Relaxed structures: P4/nmm CuMnAs(001) on P4/nmm ZrSiSe(001)

1 cell of CuMnAs(001) on 1 of ZrSiSe(001), with [010] along [100]; the film is strained by −4.4% and −4.4% in the plane and +4.9% along its normal. The learned potential PET-MAD placed the film on the substrate, for up to three pairs of terminations. DFT then relaxed up to 6 Å on each side of the interface, with the rest of the substrate held and the rest of the film rigid, and the same atoms of each slab alone.

The interface (4 As, 4 Cu, 4 Mn, 4 Se, 4 Si and 4 Zr atoms), relaxed in r2SCAN+rVV10:
24
Lattice="3.6095 0 0 0 3.6095 0 0 0 43.2" pbc="T T F"
Se 1.802 0.002 7.362
Zr 3.607 1.806 8.491
Si 3.607 0.001 10.636
Si 1.801 1.804 10.636
Zr 1.805 0 12.788
Se 0 1.805 13.822
Se 1.805 0 15.985
Zr 0 1.805 17.019
Si 3.609 0.001 19.179
Si 1.806 1.804 19.179
Zr 1.809 0.004 21.297
Se 3.607 1.802 22.393
Cu 1.095 1.06 24.483
Cu 2.867 2.898 24.483
As 2.895 1.087 26.19
Mn 1.091 2.893 26.654
Mn 2.888 1.079 28.69
As 1.082 2.883 29.175
Cu 1.083 1.079 30.948
Cu 2.888 2.883 30.948
As 2.888 1.079 32.684
Mn 1.083 2.883 33.181
Mn 2.888 1.079 35.288
As 1.083 2.883 35.786

The strained slab of P4/nmm CuMnAs(001) alone (4 As, 4 Cu and 4 Mn atoms), relaxed in r2SCAN+rVV10:
12
Lattice="3.6095 0 0 0 3.6095 0 0 0 25.6" pbc="T T F"
Cu 1.087 1.079 7.2
Cu 2.891 2.884 7.2
As 2.891 1.079 8.894
Mn 1.086 2.884 9.355
Mn 2.891 1.08 11.406
As 1.086 2.884 11.889
Cu 1.086 1.08 13.668
Cu 2.891 2.885 13.668
As 2.891 1.08 15.404
Mn 1.086 2.885 15.902
Mn 2.891 1.08 18.009
As 1.086 2.885 18.506

The interface (4 As, 4 Cu, 4 Mn, 4 Se, 4 Si and 4 Zr atoms), relaxed in r2SCAN+rVV10:
24
Lattice="3.6095 0 0 0 3.6095 0 0 0 43.2" pbc="T T F"
Se 1.802 0.002 7.247
Zr 3.607 1.806 8.376
Si 3.607 0.001 10.521
Si 1.801 1.804 10.521
Zr 1.805 0 12.673
Se 0 1.805 13.707
Se 1.805 0 15.87
Zr 0 1.805 16.904
Si 0 0 19.052
Si 1.804 1.805 19.052
Zr 1.804 0.001 21.199
Se 3.609 1.806 22.23
As 1.805 0.002 24.64
Mn 0 1.806 25.008
Mn 1.804 0.002 27.111
As 3.608 1.807 27.643
Cu 3.608 0.002 29.375
Cu 1.803 1.807 29.375
As 1.803 0.002 31.133
Mn 3.608 1.807 31.63
Mn 1.803 0.002 33.738
As 3.608 1.807 34.235
Cu 3.608 0.002 35.971
Cu 1.803 1.807 35.971

The strained slab of P4/nmm CuMnAs(001) alone (4 As, 4 Cu and 4 Mn atoms), relaxed in r2SCAN+rVV10:
12
Lattice="3.6095 0 0 0 3.6095 0 0 0 25.6" pbc="T T F"
As 1.801 3.607 7.138
Mn 3.606 1.802 7.59
Mn 1.802 3.608 9.616
As 3.607 1.804 10.18
Cu 3.607 0 11.905
Cu 1.802 1.805 11.905
As 1.803 0.001 13.668
Mn 3.608 1.805 14.166
Mn 1.803 0.001 16.273
As 3.608 1.805 16.771
Cu 3.608 0.001 18.506
Cu 1.803 1.805 18.506
